Relaxed structures: I-42m Ag2BaGeS4(100) on R-3m RbTmS2(0001)

1 cell of Ag2BaGeS4(100) on 4 of RbTmS2(0001), with [010] along [1-100]; the film is strained by +1.2% and −0.5% in the plane and −0.4% along its normal. The learned potential PET-MAD placed the film on the substrate, for up to three pairs of terminations. DFT then relaxed up to 6 Å on each side of the interface, with the rest of the substrate held and the rest of the film rigid, and the same atoms of each slab alone.

The interface (14 Ag, 7 Ba, 7 Ge, 12 Rb, 52 S and 12 Tm atoms), relaxed in r2SCAN+rVV10:
104
Lattice="-5.9726 -3.4483 0 3.9817 -6.8965 0 0 0 61.44" pbc="T T F"
Rb -0.021 -6.909 6.801
Rb -2.012 -3.461 6.801
S -1.993 -8.045 8.887
S 1.986 -8.047 8.868
S -3.984 -4.596 8.887
S -0.005 -4.599 8.868
Tm -0.021 -9.206 10.386
Tm -2.012 -5.757 10.386
Tm 2 -5.742 10.355
Tm 0.009 -2.294 10.355
S 0.009 -6.889 11.88
S 3.968 -6.902 11.88
S 1.977 -3.454 11.88
S -1.982 -3.44 11.88
Rb -1.991 -8.046 14.203
Rb -3.982 -4.598 14.203
Rb 0 -4.598 14.203
Rb -1.991 -1.149 14.203
S -1.991 -5.747 16.552
S 1.991 -5.747 16.552
S -3.982 -2.299 16.552
S 0 -2.299 16.552
Tm 0 -6.896 18.005
Tm -1.991 -3.448 18.005
Tm 1.991 -3.448 18.005
Tm 0 0 18.005
S -1.991 -8.046 19.458
S -3.982 -4.598 19.458
S 0 -4.598 19.458
S -1.991 -1.149 19.458
Rb -1.991 -5.747 21.808
Rb 1.991 -5.747 21.808
Rb -3.982 -2.299 21.808
Rb 0 -2.299 21.808
S -1.984 -10.331 24.154
S -3.973 -6.888 24.154
S -0.011 -6.895 24.16
S -2.004 -3.451 24.156
Tm -2.011 -8.047 25.634
Tm 2.008 -8.034 25.606
Tm -4.003 -4.605 25.639
Tm 0.01 -4.58 25.612
S -0.004 -2.295 27.041
S -0.001 -9.188 27.055
S -1.99 -5.738 27.072
S 1.985 -5.742 27.061
Rb 0.004 -6.915 29.138
Rb -1.986 -3.389 29.186
S 2.524 -7.635 31.527
S -3.825 -5.312 31.513
Ge 0.356 -1.304 32.698
Ba 2.355 -4.737 32.932
Ag 0.765 -8.605 32.953
Ag -2.06 -4.365 32.958
S -0.215 -3.072 34.028
S -5.059 -2.986 34.032
S 1.135 -6.891 35.021
S -2.422 -6.049 35.028
Ag 3.306 -6.332 36.238
Ag 1.381 -3.157 36.238
Ge -0.64 -6.47 36.283
Ba -2.634 -3.021 36.336
S -1.154 -8.199 37.573
S -0.131 -4.735 37.567
S -3.867 -5.183 38.386
S -1.395 -0.862 38.381
Ag 0.361 -8.191 39.67
Ag -1.633 -4.749 39.669
Ba 2.342 -4.747 39.678
Ge 0.353 -1.297 39.675
S -5.108 -3.011 40.96
S -0.158 -3.027 40.967
S 1.11 -6.907 41.779
S -2.39 -6.035 41.774
Ge -0.642 -6.47 43.068
Ag 3.344 -6.473 43.062
Ba -2.635 -3.023 43.072
Ag 1.356 -3.019 43.063
S -1.154 -8.199 44.36
S -0.131 -4.735 44.353
S -3.867 -5.183 45.172
S -1.395 -0.862 45.167
Ag 0.361 -8.191 46.456
Ag -1.633 -4.749 46.455
Ba 2.342 -4.747 46.465
Ge 0.353 -1.297 46.461
S -5.108 -3.011 47.746
S -0.158 -3.027 47.753
S 1.11 -6.907 48.566
S -2.39 -6.035 48.56
Ba -2.635 -3.022 49.81
Ge -0.641 -6.469 49.857
Ag 3.278 -6.445 49.901
Ag 1.422 -3.054 49.903
S -1.175 -8.211 51.117
S -0.11 -4.725 51.116
S -3.809 -5.121 52.09
S -1.45 -0.921 52.088
Ag 0.499 -8.766 53.187
Ba 2.345 -4.748 53.178
Ag -1.773 -4.166 53.19
Ge 0.356 -1.297 53.417
S -1.233 -9.82 54.597
S -0.034 -3.118 54.603

The strained slab of I-42m Ag2BaGeS4(100) alone (14 Ag, 7 Ba, 7 Ge and 28 S atoms), relaxed in r2SCAN+rVV10:
56
Lattice="-5.9726 -3.4483 0 3.9817 -6.8965 0 0 0 38.4" pbc="T T F"
S 2.56 -7.629 7.664
S -3.849 -5.303 7.665
Ge 0.351 -1.295 8.85
Ag 0.786 -8.608 9.074
Ba 2.345 -4.742 9.065
Ag -2.071 -4.322 9.069
S -0.221 -3.061 10.167
S -5.044 -2.979 10.168
S -2.41 -6.051 11.149
S 1.129 -6.881 11.15
Ge -0.64 -6.466 12.418
Ag 3.281 -6.29 12.366
Ag 1.419 -3.197 12.368
Ba -2.632 -3.018 12.467
S -1.151 -8.196 13.706
S -0.129 -4.731 13.7
S -3.865 -5.179 14.519
S -1.392 -0.859 14.514
Ag 0.363 -8.188 15.803
Ag -1.631 -4.745 15.802
Ba 2.345 -4.743 15.812
Ge 0.356 -1.294 15.808
S -5.106 -3.007 17.093
S -0.156 -3.023 17.099
S 1.113 -6.903 17.912
S -2.388 -6.031 17.907
Ge -0.64 -6.466 19.201
Ag 3.346 -6.47 19.195
Ba -2.633 -3.019 19.205
Ag 1.359 -3.015 19.196
S -1.151 -8.196 20.493
S -0.129 -4.731 20.486
S -3.865 -5.179 21.305
S -1.392 -0.859 21.3
Ag 0.363 -8.188 22.589
Ag -1.631 -4.745 22.588
Ba 2.345 -4.743 22.598
Ge 0.356 -1.294 22.594
S -5.106 -3.007 23.879
S -0.156 -3.023 23.886
S 1.113 -6.903 24.699
S -2.388 -6.031 24.693
Ba -2.632 -3.018 25.943
Ge -0.639 -6.465 25.99
Ag 3.281 -6.441 26.034
Ag 1.425 -3.051 26.036
S -1.173 -8.207 27.25
S -0.107 -4.721 27.249
S -3.806 -5.117 28.223
S -1.447 -0.917 28.221
Ag 0.501 -8.763 29.32
Ba 2.347 -4.744 29.311
Ag -1.771 -4.163 29.323
Ge 0.359 -1.294 29.55
S -1.231 -9.816 30.73
S -0.031 -3.114 30.736
